Relaxed surfaces of LiTaNb2N4 (Pbcn)

Miller indices refer to the conventional cell with roughly a = 10.4 Å, b = 6.0 Å, c = 5.2 Å. A slab's termination, or an adsorbate's site, needn't be the most stable one. Unless it was free, the lattice is the bulk crystal's, which may come from another functional.

A (001) slab (8 Li, 32 N, 16 Nb and 8 Ta atoms), relaxed in r2SCAN:
64
Lattice="6.0008 0 0 0 10.3867 0 0 0 26.1265" pbc="T T F"
Nb 5.217 7.739 7.639
Nb 2.216 7.841 7.639
N 0.741 6.425 8.317
N 3.66 6.449 8.337
N 0.659 9.131 8.337
N 3.741 9.156 8.317
Li 2.243 0.018 9.129
Li 5.243 5.175 9.129
Ta 2.157 5.291 9.291
Ta 5.157 10.289 9.291
N 3.839 1.291 9.922
N 0.838 3.902 9.922
N 0.718 1.167 10.06
N 3.718 4.027 10.06
Nb 0.705 7.759 10.099
Nb 3.706 7.821 10.099
Nb 2.27 2.572 10.76
Nb 5.27 2.622 10.76
N 2.237 6.421 10.929
N 5.237 9.159 10.929
N 5.208 6.467 10.971
N 2.208 9.113 10.971
Li 3.712 0.037 11.736
Li 0.711 5.156 11.736
Ta 0.905 0.006 11.786
Ta 3.905 5.187 11.786
N 2.246 1.278 12.54
N 5.247 3.915 12.54
N 5.278 1.242 12.581
N 2.278 3.952 12.581
Nb 2.241 7.819 12.728
Nb 5.242 7.761 12.728
Nb 0.759 2.625 13.398
Nb 3.759 2.568 13.398
N 3.723 6.435 13.545
N 0.723 9.145 13.545
N 0.754 6.472 13.586
N 3.755 9.109 13.586
Ta 2.095 5.199 14.341
Ta 5.096 10.381 14.341
Li 5.29 5.23 14.391
Li 2.289 10.35 14.391
N 0.764 1.228 15.197
N 3.793 1.273 15.156
N 0.793 3.92 15.156
N 3.764 3.965 15.197
Nb 0.731 7.765 15.367
Nb 3.731 7.815 15.367
Nb 2.295 2.566 16.028
Nb 5.296 2.628 16.028
N 2.283 6.36 16.067
N 5.283 9.22 16.067
N 5.162 6.485 16.205
N 2.162 9.095 16.205
Ta 0.843 0.097 16.836
Ta 3.844 5.096 16.836
Li 0.757 5.212 16.997
Li 3.758 10.368 16.997
N 2.259 1.231 17.809
N 5.341 1.255 17.79
N 2.341 3.938 17.79
N 5.26 3.962 17.809
Nb 3.784 2.545 18.487
Nb 0.784 2.648 18.487

A (101) slab (12 Li, 48 N, 24 Nb and 12 Ta atoms), relaxed in r2SCAN:
96
Lattice="6.0008 0 0 0 11.6135 0 0 0 29.1586" pbc="T T F"
N 5.296 10.705 7.479
N 5.238 2.437 7.942
Nb 0.659 9.48 8.435
N 2.333 7.923 8.526
Nb 3.778 9.523 8.512
N 5.196 7.918 8.571
Ta 5.222 0.665 8.727
Li 0.751 6.447 8.709
N 5.172 4.944 8.937
Ta 3.805 6.401 8.917
Li 2.302 0.612 8.99
N 2.293 4.903 9.002
Nb 0.699 3.361 9.098
Nb 3.782 3.329 9.154
N 2.228 10.322 9.729
N 5.257 10.273 9.926
N 0.731 1.281 10.033
N 3.806 1.346 10.059
Nb 5.279 8.29 10.737
Nb 2.259 8.355 10.739
N 0.789 6.735 10.902
N 3.73 6.725 10.867
Ta 2.074 5.208 11.098
Li 5.269 5.225 11.075
Ta 0.841 10.994 11.076
Li 3.72 11.067 11.109
N 0.75 3.724 11.228
N 3.723 3.742 11.302
Nb 2.255 2.111 11.421
Nb 5.26 2.155 11.453
N 0.737 9.145 12.113
N 3.784 9.122 12.117
N 5.271 0.14 12.432
N 2.207 0.182 12.403
Nb 0.741 7.119 13.044
Nb 3.739 7.166 13.07
N 2.265 5.546 13.195
N 5.212 5.559 13.227
Li 0.712 4.061 13.433
Ta 3.878 4.052 13.411
Li 2.277 9.889 13.408
Ta 5.111 9.87 13.422
N 2.265 2.578 13.635
N 5.217 2.566 13.603
Nb 0.743 1.008 13.793
Nb 3.735 0.958 13.766
N 2.219 7.953 14.424
N 5.268 7.992 14.415
N 0.733 10.588 14.743
N 3.781 10.626 14.734
Nb 2.266 6.007 15.393
Nb 5.258 5.958 15.366
N 3.736 4.387 15.523
N 0.784 4.4 15.556
Ta 2.123 2.914 15.748
Li 5.289 2.904 15.726
Ta 0.89 8.709 15.737
Li 3.724 8.69 15.75
N 0.788 1.407 15.932
N 3.736 1.42 15.963
Nb 2.262 11.413 16.089
Nb 5.26 11.461 16.114
N 0.73 6.826 16.726
N 3.794 6.784 16.755
N 5.264 9.434 17.045
N 2.216 9.457 17.041
Nb 0.74 4.81 17.706
Nb 3.746 4.855 17.738
N 2.277 3.223 17.856
N 5.251 3.241 17.931
Li 2.28 7.512 18.049
Li 0.731 1.741 18.083
Ta 3.927 1.758 18.061
Ta 5.16 7.585 18.083
N 2.271 0.241 18.292
N 5.211 0.231 18.257
Nb 3.742 10.224 18.42
Nb 0.722 10.289 18.421
N 2.195 5.62 19.1
N 5.269 5.685 19.126
N 0.744 8.306 19.233
N 3.772 8.257 19.429
Nb 2.219 3.637 20.005
Nb 5.302 3.605 20.061
Ta 2.196 0.564 20.241
N 0.829 2.021 20.222
N 3.708 2.062 20.156
Li 3.699 6.354 20.169
Li 5.25 0.518 20.449
Ta 0.779 6.3 20.432
Nb 2.222 9.056 20.646
N 0.805 10.662 20.588
N 3.668 10.656 20.632
Nb 5.342 9.099 20.723
N 0.763 4.529 21.217
N 0.705 7.875 21.68

A (021) slab (16 Li, 64 N, 32 Nb and 16 Ta atoms), relaxed in r2SCAN:
128
Lattice="10.3867 0 0 0 11.9985 0 0 0 26.1956" pbc="T T F"
Nb 2.593 0.714 7.656
Nb 2.609 3.745 7.662
Nb 2.6 6.713 7.656
Nb 2.585 9.745 7.662
N 1.185 5.215 8.29
N 3.85 5.228 8.33
N 1.343 11.228 8.33
N 4.008 11.214 8.29
N 3.952 2.208 8.359
N 1.243 2.26 8.372
N 1.241 8.208 8.359
N 3.95 8.259 8.372
Li 10.381 0.684 9.103
Li 5.207 3.824 9.094
Li 5.199 6.683 9.103
Li 10.373 9.823 9.094
Ta 5.073 0.751 9.321
Ta 0.12 6.751 9.321
Ta 0.07 3.645 9.392
Ta 5.124 9.644 9.392
N 9.117 2.317 9.989
N 9.157 5.256 9.964
N 6.463 8.316 9.989
N 6.423 11.255 9.964
Nb 2.585 2.229 10.121
N 6.365 2.191 10.101
Nb 2.632 5.223 10.1
N 6.419 5.245 10.149
Nb 2.609 8.229 10.121
N 9.215 8.19 10.101
Nb 2.562 11.222 10.1
N 9.161 11.244 10.149
Nb 7.815 0.764 10.832
Nb 7.765 6.763 10.832
N 1.249 3.732 10.937
Nb 7.814 3.758 10.856
N 3.944 9.731 10.937
Nb 7.766 9.757 10.856
N 1.281 0.724 11.002
N 3.973 0.733 10.965
N 3.951 3.737 10.998
N 1.22 6.733 10.965
N 3.912 6.724 11.002
N 1.243 9.736 10.998
Ta 5.179 5.331 11.667
Ta 0.014 11.331 11.667
Li 10.358 2.233 11.759
Li 5.222 8.232 11.759
Ta 5.211 2.255 11.939
Li 10.365 5.228 11.86
Ta 10.369 8.254 11.939
Li 5.215 11.228 11.86
N 9.138 0.744 12.607
N 6.472 0.783 12.585
N 9.13 3.746 12.632
N 6.453 3.77 12.612
N 6.442 6.743 12.607
N 9.109 6.782 12.585
N 6.451 9.745 12.632
N 9.127 9.769 12.612
Nb 2.63 0.727 12.747
Nb 2.584 3.742 12.729
Nb 2.563 6.726 12.747
Nb 2.609 9.741 12.729
Nb 7.823 5.273 13.449
Nb 7.757 11.272 13.449
Nb 7.777 2.258 13.466
Nb 7.803 8.257 13.466
N 1.26 2.229 13.584
N 3.936 2.253 13.564
N 1.278 5.216 13.611
N 3.945 5.256 13.589
N 3.933 8.229 13.584
N 1.257 8.253 13.564
N 3.915 11.216 13.611
N 1.248 11.255 13.589
Li 5.171 0.771 14.335
Ta 0.017 3.744 14.257
Li 0.022 6.77 14.335
Ta 5.176 9.743 14.257
Li 5.164 3.766 14.436
Li 0.029 9.766 14.436
Ta 10.373 0.668 14.528
Ta 5.207 6.667 14.528
N 9.144 2.262 15.197
N 6.474 5.275 15.194
N 9.167 5.266 15.231
N 6.436 8.262 15.197
N 6.414 11.265 15.231
N 9.106 11.274 15.194
Nb 2.621 2.241 15.339
N 6.442 2.267 15.259
Nb 2.573 8.24 15.339
N 9.138 8.266 15.259
Nb 2.622 5.235 15.363
Nb 2.572 11.234 15.363
N 1.225 0.754 16.047
N 3.968 6.754 16.047
Nb 7.825 0.776 16.096
N 1.172 3.808 16.095
Nb 7.778 3.77 16.074
Nb 7.755 6.776 16.096
N 4.021 9.807 16.095
Nb 7.802 9.769 16.074
N 3.964 0.744 16.232
N 3.924 3.682 16.206
N 1.23 6.743 16.232
N 1.27 9.682 16.206
Ta 5.263 2.355 16.803
Ta 10.317 8.354 16.803
Ta 10.266 5.248 16.875
Ta 5.314 11.247 16.875
Li 0.014 2.175 17.102
Li 5.188 5.315 17.093
Li 5.179 8.174 17.102
Li 0.006 11.315 17.093
N 6.436 3.739 17.823
N 9.146 3.791 17.837
N 9.144 9.739 17.823
N 6.434 9.79 17.837
N 6.378 0.784 17.905
N 9.044 0.771 17.866
N 6.537 6.77 17.866
N 9.202 6.784 17.905
Nb 7.802 2.254 18.533
Nb 7.786 5.286 18.539
Nb 7.778 8.253 18.533
Nb 7.794 11.285 18.539

A (221) slab (20 Li, 80 N, 40 Nb and 20 Ta atoms), relaxed in r2SCAN:
160
Lattice="11.9956 0 0 3.0019 11.6169 0 0 0 26.8248" pbc="T T F"
N 8.739 3.172 7.464
N 8.176 0.17 7.634
N 11.19 1.079 7.928
N 13.433 9.664 7.963
Ta 9.357 1.625 8.396
Nb 6.366 0.649 8.497
N 5.217 2.445 8.498
Nb 7.097 3.643 8.466
N 6.036 5.423 8.508
Nb 7.753 6.539 8.51
Nb 8.531 9.317 8.517
N 7.481 11.234 8.474
Li 4.205 4.452 8.617
N 6.675 8.348 8.57
Li 10.093 4.312 8.705
Li 4.88 7.19 8.677
Ta 11.769 10.258 8.783
N 1.653 0.351 8.919
Ta 3.373 1.501 8.902
N 2.268 3.208 8.909
Li 10.923 7.327 8.96
N 3.862 9.175 8.982
Ta 5.584 10.081 8.972
Nb 12.352 2.17 9.139
N 2.936 6.196 9.057
Nb 14.673 10.959 9.122
Nb 13.925 8.135 9.179
Nb 13.164 5.067 9.251
N 9.045 7.711 9.738
N 9.762 10.595 9.677
N 7.556 1.927 9.758
N 8.287 4.868 9.756
N 11.215 5.609 10.001
N 10.425 2.705 10.051
N 12.033 8.567 10.082
N 12.725 11.433 10.064
Nb 5.628 2.406 10.721
Nb 6.343 5.316 10.703
Nb 7.103 8.207 10.739
Nb 7.904 11.099 10.708
N 3.698 1.361 10.857
N 4.422 4.278 10.883
N 5.206 7.139 10.922
N 5.98 10.063 10.869
Ta 9.491 6.115 10.995
Ta 3.457 6.17 10.97
Li 10.198 9.048 11.017
Li 1.831 0.284 11.145
Li 7.878 0.272 11.105
Ta 8.581 3.132 11.137
Ta 2.511 3.21 11.139
Li 4.129 9.011 11.079
N 0.792 2.132 11.26
N 1.562 5.064 11.32
N 2.326 7.917 11.321
N 3.031 10.845 11.304
Nb 12.366 6.902 11.444
Nb 10.888 1.084 11.457
Nb 11.633 3.972 11.476
Nb 13.113 9.78 11.474
N 6.803 3.668 12.039
N 6.005 0.738 12.104
N 7.578 6.57 12.087
N 8.294 9.462 12.121
N 8.984 1.596 12.391
N 9.716 4.474 12.394
N 10.441 7.359 12.421
N 11.19 10.279 12.445
Nb 4.076 1.256 13.029
Nb 4.89 4.143 13.034
Nb 6.35 9.961 13.027
Nb 5.64 7.034 13.067
N 2.189 0.171 13.229
N 2.985 3.098 13.163
N 3.701 6.025 13.202
N 4.43 8.919 13.212
Ta 3.414 10.806 13.288
Ta 9.432 10.805 13.308
Li 1.137 2.061 13.366
Li 7.15 2.07 13.386
Li 7.848 4.901 13.439
Li 1.865 4.909 13.458
Ta 2.59 7.782 13.537
Ta 8.567 7.783 13.517
N 11.297 0.945 13.623
N 12.808 6.799 13.596
N 13.569 9.668 13.613
N 12.012 3.873 13.661
Nb 10.107 2.827 13.791
Nb 10.922 5.715 13.796
Nb 11.65 8.626 13.798
Nb 12.359 11.553 13.758
N 5.282 2.497 14.431
N 6.014 5.374 14.434
N 6.81 8.309 14.38
N 7.559 11.229 14.404
N 7.42 0.4 14.738
N 8.993 6.232 14.721
N 9.705 9.125 14.704
N 8.195 3.302 14.786
Nb 3.365 2.999 15.349
Nb 2.632 0.068 15.381
Nb 4.11 5.887 15.367
Nb 4.887 8.808 15.351
N 1.44 1.906 15.505
N 2.973 7.742 15.521
N 3.678 10.67 15.504
N 2.21 4.839 15.565
Ta 6.417 3.839 15.687
Ta 12.487 3.76 15.686
Li 7.12 6.699 15.72
Li 13.166 6.687 15.68
Li 13.87 9.576 15.746
Ta 5.507 0.855 15.83
Li 7.801 9.539 15.808
Ta 11.541 0.8 15.855
N 10.575 2.693 15.942
N 12.794 11.448 15.903
N 11.3 5.609 15.968
N 12.019 8.525 15.956
Nb 8.654 1.654 16.122
Nb 9.369 4.564 16.104
Nb 10.095 7.488 16.116
Nb 10.897 10.38 16.086
N 5.966 10.02 16.742
N 3.782 1.361 16.824
N 4.573 4.266 16.774
N 5.275 7.155 16.761
N 6.71 2.103 17.069
N 7.441 5.043 17.067
N 8.237 7.992 17.148
N 8.954 10.876 17.086
Nb 1.834 1.904 17.574
Nb 4.075 10.453 17.646
Nb 2.645 4.8 17.685
Nb 3.326 7.629 17.702
N 12.062 0.774 17.767
N 14.138 9.412 17.842
N 12.73 3.763 17.915
Ta 11.624 5.47 17.923
N 13.344 6.619 17.905
Ta 12.416 8.506 17.853
Li 7.077 11.26 17.865
Ta 6.23 8.33 18.041
Li 4.905 2.658 18.12
Li 13.119 11.397 18.147
Li 10.792 2.519 18.208
Nb 7.245 0.432 18.315
N 8.962 1.547 18.317
N 9.78 4.525 18.326
Nb 8.632 6.322 18.328
Nb 9.469 9.271 18.308
N 11.324 10.24 18.255
Nb 7.901 3.328 18.359
Ta 5.641 5.346 18.429
N 10.518 7.354 18.351
N 3.808 5.891 18.896
N 4.566 8.923 18.861
N 6.822 6.8 19.191
N 6.258 3.799 19.36

A (221) slab (20 Li, 80 N, 40 Nb and 20 Ta atoms), relaxed in r2SCAN:
160
Lattice="11.9956 0 0 3.0019 11.6169 0 0 0 26.8248" pbc="T T F"
N 8.713 3.202 7.499
N 8.188 0.187 7.628
N 11.184 1.091 7.933
N 13.429 9.669 7.955
Ta 9.349 1.643 8.399
Nb 6.353 0.578 8.456
N 5.239 2.436 8.494
Nb 7.02 3.619 8.452
N 6.076 5.404 8.464
Nb 7.735 6.587 8.499
Nb 8.537 9.337 8.51
N 7.458 11.227 8.485
Li 4.162 4.445 8.619
N 6.663 8.34 8.581
Li 10.072 4.326 8.713
Li 4.86 7.224 8.686
Ta 11.763 10.259 8.763
N 1.652 0.354 8.925
Ta 3.378 1.482 8.896
N 2.277 3.203 8.897
Li 10.936 7.32 8.944
N 3.859 9.18 8.981
Ta 5.593 10.082 8.977
Nb 12.351 2.175 9.14
N 2.945 6.195 9.052
Nb 14.668 10.963 9.122
Nb 13.169 5.057 9.247
Nb 13.929 8.138 9.173
N 9.053 7.694 9.735
N 9.757 10.613 9.712
N 7.57 1.956 9.753
N 8.28 4.881 9.766
N 11.22 5.607 10.001
N 10.423 2.71 10.061
N 12.036 8.568 10.07
N 12.726 11.432 10.059
Nb 5.638 2.404 10.718
Nb 6.35 5.312 10.707
Nb 7.101 8.204 10.743
Nb 7.907 11.1 10.72
N 3.705 1.364 10.854
N 4.426 4.275 10.876
N 5.207 7.136 10.921
N 5.977 10.059 10.875
Ta 9.512 6.122 10.999
Ta 3.456 6.17 10.966
Li 10.2 9.053 11.007
Li 1.832 0.283 11.147
Li 7.866 0.257 11.086
Ta 2.509 3.208 11.125
Li 4.126 9.015 11.076
Ta 8.599 3.11 11.171
N 0.795 2.13 11.26
N 1.564 5.066 11.32
N 2.328 7.919 11.316
N 3.032 10.846 11.304
Nb 12.368 6.905 11.44
Nb 10.891 1.082 11.457
Nb 11.635 3.974 11.479
Nb 13.112 9.782 11.468
N 6.805 3.665 12.037
N 6.005 0.738 12.105
N 7.575 6.567 12.087
N 8.296 9.461 12.123
N 8.979 1.587 12.397
N 9.711 4.474 12.393
N 10.443 7.363 12.416
N 11.191 10.279 12.442
Nb 4.077 1.254 13.032
Nb 4.887 4.14 13.027
Nb 6.348 9.962 13.032
Nb 5.638 7.037 13.063
N 2.188 0.173 13.232
N 2.986 3.097 13.159
N 3.701 6.025 13.2
N 4.429 8.919 13.215
Ta 3.415 10.805 13.29
Ta 9.44 10.798 13.312
Li 1.138 2.066 13.368
Li 7.141 2.06 13.393
Li 7.857 4.911 13.432
Li 1.864 4.905 13.457
Ta 2.589 7.783 13.535
Ta 8.56 7.789 13.512
N 11.297 0.945 13.625
N 12.809 6.798 13.592
N 13.57 9.668 13.61
N 12.011 3.874 13.666
Nb 10.111 2.831 13.798
Nb 10.921 5.717 13.793
Nb 11.652 8.626 13.793
Nb 12.361 11.551 13.761
N 5.286 2.497 14.432
N 6.019 5.384 14.428
N 6.809 8.308 14.383
N 7.556 11.224 14.409
N 7.422 0.403 14.738
N 8.993 6.232 14.719
N 9.703 9.126 14.702
N 8.193 3.306 14.788
Nb 3.362 2.997 15.346
Nb 2.629 0.066 15.385
Nb 4.107 5.889 15.367
Nb 4.887 8.806 15.357
N 1.438 1.904 15.505
N 2.972 7.742 15.521
N 3.676 10.669 15.509
N 2.207 4.84 15.565
Ta 12.489 3.762 15.7
Ta 6.399 3.86 15.653
Li 7.132 6.713 15.738
Li 13.166 6.687 15.678
Li 13.873 9.572 15.749
Ta 5.485 0.848 15.825
Li 7.8 9.535 15.817
Ta 11.542 0.801 15.859
N 10.572 2.695 15.949
N 12.022 8.528 15.95
N 12.793 11.452 15.904
N 11.293 5.606 15.97
Nb 8.648 1.658 16.118
Nb 9.359 4.566 16.107
Nb 10.093 7.487 16.105
Nb 10.898 10.383 16.082
N 3.778 1.363 16.824
N 4.575 4.26 16.764
N 5.274 7.155 16.766
N 5.964 10.019 16.755
N 6.717 2.09 17.059
N 7.427 5.015 17.072
N 8.243 7.974 17.113
N 8.946 10.893 17.09
Nb 1.828 1.913 17.577
Nb 2.646 4.796 17.685
Nb 3.331 7.625 17.703
Nb 4.07 10.449 17.652
N 12.053 0.775 17.773
Ta 12.407 8.505 17.847
N 14.141 9.408 17.844
N 12.72 3.768 17.928
Ta 11.62 5.488 17.929
N 13.345 6.617 17.9
Li 7.063 11.267 17.881
Li 4.925 2.645 18.112
Ta 6.236 8.328 18.062
Li 13.139 11.363 18.138
Li 10.836 2.525 18.205
N 11.336 10.247 18.244
Nb 7.262 0.384 18.326
N 9.758 4.534 18.331
N 10.542 7.36 18.34
Nb 9.462 9.25 18.315
N 8.922 1.567 18.361
Nb 7.978 3.351 18.373
Ta 5.649 5.328 18.426
Nb 8.644 6.393 18.369
N 3.814 5.88 18.892
N 4.57 8.918 18.869
N 6.809 6.784 19.197
N 6.285 3.769 19.326
